Relaxed surfaces of ZnRhO3 (R-3)

Miller indices refer to the conventional cell with roughly a = 5.2 Å, c = 13.9 Å. A slab's termination, or an adsorbate's site, needn't be the most stable one. Unless it was free, the lattice is the bulk crystal's, which may come from another functional.

A (0001) slab with O added as an adsorbate (13 O, 4 Rh and 4 Zn atoms, net moment 3.7 μB), relaxed in RPBE with the first 11 atoms held:
21
Lattice="5.2427 0 0 -2.6214 4.5403 0 0 0 22.7477" pbc="T T F"
Zn 0 0 6.435
O 1.912 0.027 6.618
O 4.263 1.642 6.618
O 1.689 2.871 6.618
Rh 0 3.027 7.681
Rh 2.621 1.513 7.77
O 0.887 1.641 8.853
O -1.644 2.952 8.853
O 0.757 4.488 8.853
Zn 0 0 9.643
Zn 0 3.027 10.604
O 1.657 0.072 11.384
O 4.366 1.382 11.37
O 1.854 3.09 11.395
Rh 2.646 1.543 12.463
Rh 0.027 0.026 12.565
O 1.014 1.38 13.585
O 3.318 3.021 13.593
O 3.782 0.521 13.917
Zn -0.158 2.733 14.29
O 0.691 4.291 15.013

A (0001) slab with Cl added as an adsorbate (1 Cl, 12 O, 4 Rh and 4 Zn atoms, net moment 4.2 μB), relaxed in RPBE with the first 11 atoms held:
21
Lattice="5.2427 0 0 -2.6214 4.5403 0 0 0 22.7477" pbc="T T F"
Zn 0 0 6.435
O 1.912 0.027 6.618
O 4.263 1.642 6.618
O 1.689 2.871 6.618
Rh 0 3.027 7.681
Rh 2.621 1.513 7.77
O 0.887 1.641 8.853
O -1.644 2.952 8.853
O 0.757 4.488 8.853
Zn 0 0 9.643
Zn 0 3.027 10.604
O 1.617 0.102 11.32
O 4.345 1.35 11.32
O 1.901 3.089 11.32
Rh 2.621 1.513 12.434
Rh 0 0 12.543
O 3.523 0.108 13.494
O 0.953 1.435 13.496
O 3.388 2.997 13.495
Zn 0 3.025 14.44
Cl -0.001 3.036 16.589

A (0001) slab (12 O, 4 Rh and 4 Zn atoms, net moment 3.8 μB), relaxed in RPBE with the first 11 atoms held:
20
Lattice="5.2427 0 0 -2.6214 4.5403 0 0 0 22.7477" pbc="T T F"
Zn 0 0 6.435
O 1.912 0.027 6.618
O 4.263 1.642 6.618
O 1.689 2.871 6.618
Rh 0 3.027 7.681
Rh 2.621 1.513 7.77
O 0.887 1.641 8.853
O -1.644 2.952 8.853
O 0.757 4.488 8.853
Zn 0 0 9.643
Zn 0 3.027 10.604
O 1.643 0.076 11.392
O 4.356 1.385 11.392
O 1.865 3.079 11.392
Rh 2.621 1.514 12.475
Rh 0 0 12.565
O 3.554 0.156 13.627
O 0.979 1.385 13.627
O 3.331 3 13.627
Zn 0 3.027 13.81
